Relaxed surfaces of GeTi12W2O32 (C2)

Miller indices refer to the conventional cell with roughly a = 9.1 Å, b = 11.0 Å, c = 9.8 Å, beta = 90.2°. A slab's termination, or an adsorbate's site, needn't be the most stable one. Unless it was free, the lattice is the bulk crystal's, which may come from another functional.

A (10-1) slab (4 Ge, 128 O, 48 Ti and 8 W atoms), relaxed in r2SCAN+rVV10 with the first 118 atoms held:
188
Lattice="11.0009 0 0 0 13.3233 0 0 0 31.9221" pbc="T T F"
O 3.37 6.511 12.286
O 8.904 6.546 12.299
O 0.573 6.689 12.264
O 8.936 13.097 12.262
O 3.474 13.166 12.288
W 4.664 1.362 12.444
Ti 8.989 4.436 12.425
O 6.158 6.602 12.412
O 0.674 13.254 12.433
O 6.15 13.233 12.467
Ti 10.096 1.204 12.626
Ti 4.595 7.939 12.607
Ti 3.729 11.224 12.643
Ti 9.23 11.241 12.591
O 0.657 2.541 12.822
Ti 3.489 4.706 12.809
W 10.165 7.78 12.79
O 0.65 9.232 12.767
O 6.174 9.212 12.801
O 3.404 2.596 12.935
O 8.87 2.631 12.948
O 8.974 9.3 12.945
O 6.073 2.454 12.969
O 3.436 9.369 12.972
O 7.562 4.639 13.921
O 2.138 11.348 13.932
O 2.149 4.526 13.983
O 7.582 11.364 13.952
O 10.252 4.699 14.059
O 4.839 4.79 14.11
O 10.364 11.434 14.087
O 4.884 11.501 14.082
Ti 7.31 2.707 14.293
Ti 1.792 2.764 14.299
Ti 6.444 6.095 14.289
Ti 1.792 9.426 14.278
Ti 7.31 9.483 14.285
Ti 0.987 12.757 14.289
Ge 6.379 12.757 14.289
O 4.884 0.689 14.495
O 10.364 0.756 14.491
O 4.839 7.4 14.468
O 10.252 7.491 14.519
O 2.138 0.842 14.646
O 7.582 0.825 14.626
O 2.149 7.664 14.595
O 7.562 7.551 14.657
O 3.436 2.821 15.606
O 8.974 2.89 15.632
O 3.404 9.594 15.643
O 8.87 9.558 15.63
O 6.073 9.736 15.608
O 0.65 2.957 15.811
O 6.174 2.978 15.777
W 10.165 4.41 15.788
Ti 3.489 7.484 15.769
O 0.657 9.649 15.756
Ti 3.729 0.965 15.935
Ti 9.23 0.948 15.987
Ti 4.595 4.251 15.971
Ti 10.096 10.986 15.951
W 4.664 10.827 16.134
O 0.674 12.259 16.145
O 6.15 12.28 16.111
O 6.158 5.588 16.166
Ti 8.989 7.753 16.153
O 0.573 5.501 16.314
O 8.904 5.643 16.279
O 3.37 5.679 16.292
O 3.474 12.347 16.29
O 8.936 12.416 16.316
O 2.082 1.089 17.296
O 7.639 1.072 17.276
O 7.649 7.574 17.327
O 2.061 7.686 17.265
O 4.864 1.158 17.431
O 10.385 1.225 17.427
O 4.751 7.746 17.403
O 10.339 7.837 17.454
Ge 0.878 2.481 17.633
Ti 6.487 2.481 17.633
Ti 1.81 5.755 17.637
Ti 7.292 5.811 17.644
Ti 0.943 9.142 17.633
Ti 1.81 12.53 17.629
Ti 7.292 12.473 17.623
O 10.385 3.736 17.84
O 4.864 3.803 17.835
O 10.339 10.447 17.812
O 4.751 10.538 17.864
O 7.649 10.711 17.939
O 2.082 3.873 17.971
O 7.639 3.889 17.99
O 2.061 10.598 18.001
O 3.474 5.937 18.977
O 8.936 5.869 18.951
O 3.37 12.606 18.974
O 8.904 12.641 18.987
O 0.573 12.784 18.953
O 0.674 6.025 19.122
W 4.664 7.457 19.133
Ti 8.989 10.531 19.113
O 6.158 12.697 19.1
O 6.15 6.005 19.155
Ti 4.595 0.71 19.296
Ti 3.729 3.996 19.331
Ti 9.23 4.013 19.279
Ti 10.096 7.298 19.315
W 10.165 0.551 19.478
O 0.65 2.004 19.455
O 6.174 1.984 19.489
O 0.657 8.635 19.51
Ti 3.489 10.801 19.497
O 8.974 2.072 19.634
O 3.404 8.691 19.623
O 8.87 8.726 19.636
O 3.436 2.14 19.66
O 6.073 8.548 19.658
O 0.069 11.5 6.953
O 9.247 10.071 8.622
W 10.614 11.459 8.576
O 9.246 3.193 8.718
O 9.545 13.04 8.691
O 0.764 3.467 9.221
O 0.78 10.126 9.208
Ti 9.255 1.484 9.328
Ti 10.418 4.6 9.393
O 0.603 6.065 9.523
O 8.721 6.534 9.476
Ti 9.076 8.451 9.512
O 0.898 12.643 9.492
O 7.639 1.038 10.035
O 7.528 8.478 10.445
O 2.158 1.504 10.628
O 1.956 8.293 10.674
O 4.914 1.599 10.772
O 10.353 1.618 10.782
O 4.939 8.425 10.818
O 10.276 8.46 10.806
Ti 1.229 2.965 10.94
Ti 1.745 6.544 10.879
Ti 7.513 6.462 10.971
Ge 0.958 9.811 10.962
Ti 1.782 13.017 10.976
Ti 6.118 9.766 11.064
O 7.654 11.205 11.056
O 10.365 4.299 11.209
O 2.367 4.464 11.206
O 7.669 4.685 11.161
O 4.933 11.113 11.221
Ti 7.404 12.985 11.171
O 10.441 10.985 11.311
O 2.187 11.126 11.308
O 7.688 4.111 20.614
O 4.94 4.252 20.611
O 10.434 4.124 20.701
O 7.868 10.773 20.716
O 4.865 10.938 20.713
Ti 1.903 2.252 20.751
O 2.169 10.552 20.762
Ti 7.282 2.221 20.946
O 2.154 4.032 20.866
Ti 0.618 5.472 20.858
Ge 6.458 5.426 20.96
Ti 7.245 8.694 21.043
Ti 2.013 8.775 20.951
Ti 6.729 12.272 20.982
O 4.853 0.296 21.14
O 4.776 6.777 21.116
O 10.439 6.812 21.104
O 10.414 0.315 21.15
O 7.456 6.944 21.248
O 7.658 0.41 21.294
O 2.027 6.759 21.477
O 2.138 0.876 21.888
O 6.398 2.594 22.43
Ti 3.576 6.786 22.41
O 3.22 8.703 22.446
O 6.103 9.172 22.399
Ti 4.917 10.637 22.529
Ti 3.755 0.43 22.594
O 6.28 5.112 22.714
O 6.265 11.77 22.701
O 4.045 2.197 23.231
O 3.745 12.044 23.204
W 5.113 3.778 23.346
O 3.746 5.166 23.3
O 5.569 3.737 24.969

A (001) slab (2 Ge, 64 O, 24 Ti and 4 W atoms), relaxed in r2SCAN+rVV10 with the first 48 atoms held:
94
Lattice="7.1222 0 0 -1.3737 6.9885 0 0 0 33.6977" pbc="T T F"
O 4.648 0.374 12.182
O 2.743 2.293 12.291
O 0.487 3.836 12.307
O 5.621 5.655 12.259
Ti 3.138 0.649 13.106
Ti 2.146 4.094 13.135
Ti 5.717 3.784 13.165
O 1.284 0.382 14.012
O 4.027 3.855 13.979
O 2.078 5.771 13.964
O 6.278 2.356 14.089
O 3.757 1.214 14.792
O 1.702 3.104 14.774
O -0.496 4.756 14.81
O 4.609 6.506 14.938
W -0.711 6.478 15.391
Ti 0.037 2.865 15.605
Ti 3.573 2.918 15.631
Ti 2.924 6.404 15.642
O 5.251 3.133 16.442
O 2.989 4.694 16.442
O 0.932 6.601 16.409
O 0.126 1.176 16.48
O 2.681 2.257 17.218
O 4.736 0.377 17.258
O 0.429 3.887 17.258
O 5.566 5.797 17.27
Ti 5.664 4.098 18.036
Ge 6.42 0.529 18.059
Ti 2.773 0.582 18.083
Ti 2.088 4.092 18.059
O 1.086 0.351 18.848
O 6.245 2.21 18.861
O 4.003 3.864 18.901
O 1.969 5.76 18.86
O 4.571 6.58 19.639
O 3.639 1.173 19.676
O 1.671 3.092 19.677
O -0.597 4.743 19.709
Ti -0.019 2.826 20.477
Ti 3.526 2.862 20.488
Ti 2.897 6.342 20.514
W -0.793 6.379 20.728
O 0.206 1.153 21.181
O 5.234 3.01 21.327
O 2.983 4.662 21.344
O 0.939 6.5 21.309
O 4.6 0.316 22.03
O 2.473 2.23 7.43
O 0.417 4.103 7.431
O 4.887 0.782 7.497
O 5.338 5.829 7.492
Ti 3.195 0.702 8.207
Ti 2.037 3.848 8.201
Ti 5.87 4.308 8.234
Ge 6.429 0.461 8.371
O 2.122 5.837 8.863
O 1.062 0.318 9.003
O 6.379 2.263 9.014
O 4.041 3.797 8.968
O 3.663 1.231 9.872
O 1.682 3.18 9.865
O -0.591 4.793 9.884
O 4.568 6.623 9.924
Ti -0.042 2.881 10.642
Ti 3.588 3.017 10.615
Ti 2.847 6.378 10.655
W -0.755 6.515 10.905
O 0.249 1.236 11.42
O 5.277 3.063 11.474
O 3.035 4.706 11.485
O 0.985 6.536 11.465
O 0.426 3.797 22.129
O 5.528 5.612 22.104
O 2.706 2.208 22.163
Ti 5.725 3.835 22.986
Ti 2.075 3.881 22.988
Ti 3.145 0.57 23.05
O 1.221 0.217 23.753
O 6.235 2.233 23.827
O 4.022 3.781 23.83
O 2.134 5.66 23.836
O 1.644 3.052 24.567
O -0.629 4.658 24.616
O 3.642 1.069 24.787
Ti -0.221 2.819 25.319
W -0.689 6.607 25.311
Ti 3.656 2.958 25.424
Ti 2.698 6.023 25.529
O 4.571 6.345 25.475
O 0.485 1.248 26.152
O 5.244 2.889 26.253
O 2.896 4.431 26.317
O 0.803 6.183 26.26

A (20-1) slab (3 Ge, 96 O, 36 Ti and 6 W atoms), relaxed in r2SCAN+rVV10 with the first 58 atoms held:
141
Lattice="11.0009 0 0 -5.5005 10.8064 0 0 0 28.4117" pbc="T T F"
O 0.674 5.288 11.694
O 6.15 5.317 11.668
O 3.474 5.326 11.859
O -2.065 5.384 11.905
Ti 0.943 1.863 12.144
Ti 3.729 7.282 12.122
Ti -1.771 7.25 12.166
O 3.436 9.149 12.384
O -2.027 9.206 12.43
O 0.65 9.215 12.621
O 6.174 9.245 12.595
O -0.662 3.048 12.718
O 4.751 3.119 12.795
O 2.061 3.133 12.945
O 7.649 3.26 12.921
W -0.836 10.603 13.049
Ti 7.292 5.034 13.165
Ti 1.81 5.086 13.189
Ti 4.595 10.395 13.173
O -3.362 6.968 13.431
O 2.082 6.978 13.454
O 4.864 7.002 13.604
O -0.616 7.067 13.621
O 0.657 0.8 13.772
O 6.073 0.672 13.886
O 3.404 0.818 13.897
O 8.87 0.847 13.92
Ti 8.989 2.726 13.982
Ge 0.878 8.197 14.206
Ti 6.487 8.197 14.206
Ti 3.489 2.863 14.43
O 3.37 4.741 14.491
O -2.096 4.771 14.515
O 0.573 4.917 14.526
O 6.158 4.789 14.639
O -0.616 9.328 14.791
O 4.864 9.393 14.807
O -3.362 9.427 14.981
O 2.082 9.417 14.957
Ti 7.31 0.503 15.223
Ti 1.792 0.555 15.247
Ti 4.595 6 15.239
W -0.836 5.792 15.363
O 2.149 2.329 15.491
O 7.562 2.455 15.467
O -0.749 2.469 15.616
O 4.839 2.54 15.694
O 0.65 7.18 15.791
O 6.174 7.15 15.817
O -2.027 7.189 15.982
O 3.436 7.246 16.028
Ti -1.771 9.145 16.245
Ti 6.444 3.726 16.267
Ti 3.729 9.113 16.29
O 3.436 0.205 16.507
O 8.974 0.262 16.553
O 0.65 0.271 16.744
O 6.174 0.301 16.718
O 4.755 9.555 7.332
O 8.508 3.986 7.644
O -1.884 7.362 8.029
Ti -2.068 5.593 8.411
O 0.692 7.315 8.514
O 5.851 7.356 8.495
O 2.578 1.574 8.557
O 7.93 1.393 8.721
W 4.964 8.932 8.897
O 2.025 4.911 8.973
Ti 7.654 3.097 9.059
Ti -0.726 8.374 9.115
Ti 1.987 3.164 9.314
O -0.638 5.101 9.485
O 7.491 5.324 9.465
O -4.726 9.898 9.636
O 4.81 5.129 9.658
O 0.602 9.631 9.683
O -2.073 9.803 9.673
O 3.461 9.749 9.753
Ti 1.089 6.242 9.871
Ti 3.406 0.758 9.982
Ge 6.094 6.346 10.025
Ti 8.891 0.872 10.293
O 6.089 2.959 10.254
O 8.955 2.896 10.37
O 0.635 2.833 10.469
O 3.383 2.875 10.473
O -0.675 7.441 10.677
O 4.905 7.606 10.721
O 2.17 7.518 10.776
O -3.435 7.61 10.817
Ti 1.767 9.396 10.997
Ti -3.658 9.353 11.149
W 4.813 3.924 11.159
Ti -0.845 4.194 11.192
O 7.602 0.458 11.328
O 2.116 0.61 11.276
O 4.759 0.589 11.467
O 10.379 0.68 11.568
O 4.839 4.919 16.856
O -0.825 5.007 16.922
O 2.135 5.104 17.04
O 7.56 4.948 17.129
Ti 4.673 1.384 17.197
Ti 1.849 7.025 17.247
W -0.727 1.659 17.252
Ti 7.415 6.977 17.289
O -3.528 8.779 17.607
O 2.131 8.841 17.603
O 4.817 8.799 17.737
O -0.757 8.917 17.78
O 6.085 2.709 17.895
O 8.876 2.696 18.013
O 0.642 2.587 18.065
O 3.456 2.755 18.145
Ti 3.431 4.751 18.082
Ge -4.863 10.032 18.341
Ti 0.939 10.038 18.525
O 0.613 6.662 18.592
O 10.348 0.453 18.744
Ti -2.13 4.748 18.662
O -2.165 6.594 18.734
O 3.421 6.631 18.661
O 6.217 6.488 18.787
O 1.993 0.342 18.93
O 4.812 0.503 18.938
Ti 7.404 2.323 19.063
Ti 2.09 2.466 19.312
O 7.42 0.563 19.393
W 4.953 7.51 19.5
O -0.612 4.342 19.647
Ti -0.854 7.931 19.652
O 7.709 3.944 19.85
O 2.214 4.304 19.761
O 0.626 9.026 19.933
O 5.901 9.049 19.893
Ti 3.402 0.051 20.021
Ti 0.662 5.493 19.977
O -2.014 9.099 20.47
O 2.932 1.666 20.767
O -0.255 6.702 20.942
O 4.646 6.937 21.073

A (001) slab (3 Ge, 96 O, 36 Ti and 6 W atoms), relaxed in r2SCAN+rVV10 with the first 55 atoms held:
141
Lattice="7.1222 0 0 -1.3737 6.9885 0 0 0 43.5456" pbc="T T F"
O 5.251 3.133 16.442
O 2.989 4.694 16.442
O 0.932 6.601 16.409
O 0.126 1.176 16.48
O 2.681 2.257 17.218
O 4.736 0.377 17.258
O 0.429 3.887 17.258
O 5.566 5.797 17.27
Ti 5.664 4.098 18.036
Ge 6.42 0.529 18.059
Ti 2.773 0.582 18.083
Ti 2.088 4.092 18.059
O 1.086 0.351 18.848
O 6.245 2.21 18.861
O 4.003 3.864 18.901
O 1.969 5.76 18.86
O 4.571 6.58 19.639
O 3.639 1.173 19.676
O 1.671 3.092 19.677
O -0.597 4.743 19.709
Ti -0.019 2.826 20.477
Ti 3.526 2.862 20.488
Ti 2.897 6.342 20.514
W -0.793 6.379 20.728
O 0.206 1.153 21.181
O 5.234 3.01 21.327
O 2.983 4.662 21.344
O 0.939 6.5 21.309
O 4.6 0.316 22.03
O 2.695 2.235 22.139
O 5.574 5.597 22.107
O 0.439 3.778 22.155
Ti 3.091 0.591 22.954
Ti 5.669 3.726 23.013
Ti 2.098 4.035 22.983
O 3.98 3.797 23.827
O 2.03 5.713 23.812
O 1.236 0.324 23.86
O 6.23 2.298 23.937
O 3.709 1.156 24.64
O 1.654 3.046 24.622
O -0.544 4.697 24.658
O 4.562 6.447 24.786
W -0.759 6.42 25.239
Ti -0.011 2.807 25.453
Ti 3.525 2.86 25.479
Ti 2.877 6.346 25.49
O 0.078 1.118 26.328
O 5.203 3.075 26.29
O 2.941 4.636 26.29
O 0.884 6.543 26.257
O 4.689 0.319 27.106
O 2.633 2.199 27.066
O 0.381 3.829 27.106
O 5.518 5.739 27.118
O 2.459 2.24 7.409
O 0.393 4.095 7.418
O 4.874 0.795 7.479
O 5.327 5.842 7.482
Ti 3.181 0.723 8.188
Ti 2.01 3.848 8.195
Ti 5.851 4.319 8.226
Ge 6.408 0.472 8.363
O 2.099 5.839 8.835
O 1.042 0.334 8.993
O 6.353 2.271 9.021
O 4.022 3.811 8.96
O 3.647 1.239 9.85
O 1.662 3.181 9.858
O -0.602 4.803 9.87
O 4.549 6.623 9.909
Ti -0.069 2.9 10.644
Ti 3.591 3.024 10.606
Ti 2.816 6.339 10.611
W -0.767 6.539 10.886
O 0.228 1.251 11.418
O 0.971 6.549 11.441
O 5.263 3.088 11.488
O 3.014 4.7 11.475
O 4.617 0.346 12.134
O 5.633 5.659 12.238
O 2.742 2.3 12.284
O 0.477 3.858 12.313
Ti 3.163 0.665 13.084
Ti 5.708 3.834 13.196
Ti 2.12 4.063 13.151
O 1.291 0.381 14.009
O 4.025 3.863 13.985
O 2.082 5.761 13.962
O 6.274 2.376 14.083
O 3.77 1.218 14.789
O 1.698 3.095 14.777
O -0.498 4.76 14.813
O 4.613 6.509 14.934
W -0.708 6.493 15.389
Ti 0.02 2.867 15.607
Ti 3.571 2.906 15.635
Ti 2.923 6.397 15.63
Ti 2.757 0.531 27.942
Ge 6.371 0.46 27.907
Ti 2.041 4.04 27.916
Ti 5.623 4.045 27.873
O 1.045 0.282 28.703
O 6.196 2.147 28.693
O 3.962 3.8 28.739
O 1.938 5.703 28.724
O 3.593 1.115 29.539
O 1.624 3.031 29.517
O -0.632 4.694 29.542
O 4.522 6.533 29.489
Ti -0.073 2.764 30.285
Ti 3.518 2.827 30.335
Ti 2.868 6.271 30.403
W -0.792 6.345 30.548
O 0.18 1.105 31.014
O 5.199 2.974 31.15
O 2.951 4.587 31.181
O 0.907 6.432 31.182
O 4.553 0.247 31.939
O 5.495 5.567 31.912
O 2.674 2.152 32.014
O 0.386 3.735 31.964
Ti 2.02 3.812 32.836
Ti 5.692 3.817 32.826
Ti 3.088 0.529 32.924
O 1.164 0.167 33.608
O 6.183 2.193 33.666
O 3.982 3.734 33.673
O 2.074 5.595 33.7
O 1.603 2.985 34.409
O -0.669 4.609 34.441
O 3.592 1.013 34.664
Ti -0.275 2.778 35.154
W -0.748 6.57 35.172
Ti 3.618 2.91 35.267
O 4.524 6.279 35.333
Ti 2.637 5.962 35.385
O 0.434 1.206 36.005
O 5.205 2.854 36.1
O 0.738 6.116 36.116
O 2.84 4.367 36.169

A (20-1) slab (5 Ge, 160 O, 60 Ti and 10 W atoms), relaxed in r2SCAN+rVV10 with the first 92 atoms held:
235
Lattice="11.0009 0 0 -5.5005 10.8064 0 0 0 36.6581" pbc="T T F"
Ti 3.489 2.863 14.43
O 3.37 4.741 14.491
O -2.096 4.771 14.515
O 0.573 4.917 14.526
O 6.158 4.789 14.639
O -0.616 9.328 14.791
O 4.864 9.393 14.807
O -3.362 9.427 14.981
O 2.082 9.417 14.957
Ti 7.31 0.503 15.223
Ti 1.792 0.555 15.247
Ti 4.595 6 15.239
W -0.836 5.792 15.363
O 2.149 2.329 15.491
O 7.562 2.455 15.467
O -0.749 2.469 15.616
O 4.839 2.54 15.694
O 0.65 7.18 15.791
O 6.174 7.15 15.817
O -2.027 7.189 15.982
O 3.436 7.246 16.028
Ti -1.771 9.145 16.245
Ti 6.444 3.726 16.267
Ti 3.729 9.113 16.29
O 3.436 0.205 16.507
O 8.974 0.262 16.553
O 0.65 0.271 16.744
O 6.174 0.301 16.718
O 4.839 4.911 16.841
O -0.749 4.982 16.919
O 2.149 5.123 17.044
O 7.562 4.996 17.068
W -0.836 1.659 17.172
Ti 4.595 1.452 17.296
Ti 1.792 6.897 17.288
Ti 7.31 6.948 17.312
O -3.419 8.841 17.577
O 2.138 8.831 17.554
O -0.637 8.865 17.727
O 4.884 8.93 17.744
O 6.158 2.663 17.896
O 0.573 2.534 18.009
O 3.37 2.71 18.044
O 8.904 2.68 18.02
Ti 3.489 4.588 18.105
Ge -4.622 10.06 18.329
Ti 0.987 10.06 18.329
Ti -2.012 4.726 18.553
O -2.13 6.604 18.615
O 3.404 6.634 18.638
O 6.073 6.78 18.649
O 0.657 6.652 18.763
O 4.864 0.449 18.931
O 10.385 0.384 18.914
O 2.082 0.473 19.081
O 7.639 0.483 19.104
Ti 1.81 2.366 19.346
Ti 7.292 2.418 19.37
Ti -0.905 7.862 19.362
W 4.664 7.655 19.486
O 7.649 4.192 19.614
O 2.061 4.318 19.59
O 4.751 4.332 19.74
O -0.662 4.403 19.817
O 0.674 9.013 19.94
O 6.15 9.043 19.914
O 3.474 9.052 20.105
O -2.065 9.109 20.151
Ti 3.729 0.169 20.413
Ti 9.23 0.202 20.369
Ti 0.943 5.589 20.391
O 8.936 2.068 20.63
O 3.474 2.125 20.676
O 0.674 2.164 20.841
O 6.15 2.134 20.867
O -0.662 6.774 20.965
O 4.751 6.845 21.042
O 2.061 6.859 21.191
O -3.352 6.986 21.167
W 4.664 3.522 21.295
Ti -0.905 3.315 21.419
Ti -3.709 8.759 21.411
Ti 1.81 8.811 21.435
O -3.362 10.694 21.677
O 2.082 10.704 21.701
O 4.864 10.728 21.851
O -0.616 10.793 21.867
O 0.657 4.526 22.019
O 6.073 4.397 22.132
O 3.404 4.543 22.143
O -2.13 4.573 22.167
Ti -2.012 6.451 22.228
O 4.667 9.474 7.356
O 8.455 4.005 7.627
O -1.999 7.374 8.051
Ti -2.148 5.611 8.427
O 0.584 7.325 8.493
O 2.505 1.614 8.578
O 5.817 7.329 8.555
O 7.9 1.389 8.69
W 4.91 8.892 8.933
Ti 7.642 3.095 9.027
O 1.964 4.926 8.954
Ti -0.837 8.372 9.148
Ti 1.91 3.184 9.35
O -0.707 5.096 9.478
O 7.437 5.292 9.501
O -4.798 9.891 9.643
O 4.794 5.158 9.746
O 0.532 9.629 9.666
O -2.142 9.826 9.662
Ti 1.006 6.249 9.831
O 3.388 9.738 9.768
Ti 3.319 0.782 10.004
Ge 6.103 6.394 10.128
Ti 8.83 0.863 10.278
O 6.082 2.915 10.255
O 8.913 2.885 10.36
O 0.564 2.814 10.477
O 3.352 2.918 10.484
O -0.76 7.433 10.687
O 2.1 7.506 10.76
O -3.535 7.599 10.81
O 4.799 7.593 10.76
Ti 1.723 9.379 10.928
W 4.838 3.884 11.125
Ti -0.883 4.191 11.177
Ti -3.673 9.372 11.168
O 7.537 0.453 11.308
O 2.038 0.629 11.273
O 4.73 0.613 11.438
O 10.291 0.659 11.58
O 0.675 5.217 11.63
O 6.115 5.321 11.768
O -2.09 5.389 11.925
O 3.373 5.354 11.94
Ti 0.817 1.855 12.248
Ti 3.62 7.202 12.157
Ti -1.832 7.252 12.256
O 3.353 9.14 12.421
O -2.089 9.227 12.362
O 0.59 9.208 12.598
O 6.14 9.269 12.578
O -0.67 3.045 12.736
O 4.729 3.162 12.783
O 7.648 3.254 12.913
O 2.011 3.098 12.952
W -0.777 10.621 13.018
Ti 1.827 5.059 13.126
Ti 4.486 10.346 13.1
Ti 7.283 5.035 13.194
O -3.391 6.989 13.426
O 2.022 6.991 13.439
O 4.844 7.017 13.632
O -0.644 7.073 13.625
O 0.648 0.796 13.778
O 6.078 0.709 13.855
O 3.413 0.773 13.879
O 8.835 0.852 13.925
Ti 8.948 2.72 14.007
Ge 0.871 8.212 14.2
Ti 6.421 8.225 14.238
Ge 6.352 1.113 22.446
Ti 0.992 1.12 22.466
Ti 3.449 6.599 22.662
O 3.357 8.475 22.736
O -2.103 8.517 22.775
O 0.58 8.616 22.805
O 6.14 8.527 22.876
O -0.641 2.295 23.034
O 4.878 2.243 23.06
O 2.137 2.329 23.24
O 7.548 2.325 23.213
Ti 1.799 4.257 23.459
Ti 7.319 4.262 23.509
Ti 4.566 9.776 23.484
W -0.806 9.481 23.645
O 7.517 6.205 23.712
O 2.157 6.049 23.754
O -0.794 6.145 23.873
O 4.823 6.286 23.924
O 6.118 0.104 24.044
O 0.671 0.04 24.091
O 8.869 0.174 24.235
O 3.446 0.092 24.308
Ti 9.154 2.156 24.472
Ti 6.426 7.519 24.461
Ti 3.778 2.052 24.559
O 8.87 3.974 24.735
O 3.415 3.926 24.759
O 0.604 3.967 24.867
O 6.147 4.078 25.001
O 4.817 8.666 25.08
O -0.821 8.697 25.2
O 2.106 8.832 25.294
Ti 4.648 5.143 25.421
O -3.44 8.684 25.387
W -0.685 5.424 25.527
Ti -3.587 10.693 25.536
Ti 1.863 10.786 25.5
O 1.984 1.713 25.849
O -0.724 1.733 25.92
O 7.597 1.787 25.868
O 4.762 1.837 26.077
O 6.06 6.478 26.121
O 0.659 6.348 26.281
O -2.122 6.403 26.259
Ti 3.416 8.492 26.312
O 3.449 6.494 26.405
Ge 0.647 2.929 26.493
Ti 6.421 2.984 26.812
O -0.665 4.159 26.913
Ti -2.132 8.484 26.929
O 0.606 10.398 26.854
O 3.396 10.371 26.868
O -4.81 10.228 27.045
O -2.171 10.315 27.03
O 1.959 4.092 27.138
O 4.784 4.236 27.19
Ti 7.367 6.072 27.282
Ti 2.109 6.204 27.586
W 10.425 0.479 27.696
O 7.404 4.319 27.655
Ti 4.663 0.842 27.942
O -0.606 8.06 27.904
O 2.218 8.037 28.024
O 0.389 2.005 28.075
O -3.3 7.669 28.097
O 6.123 1.965 28.223
Ti 3.366 3.756 28.234
Ti 0.666 9.219 28.227
O 3.471 2.014 28.718
O 2.92 5.377 29.01
O -0.24 10.42 29.218
O 4.56 10.767 29.278
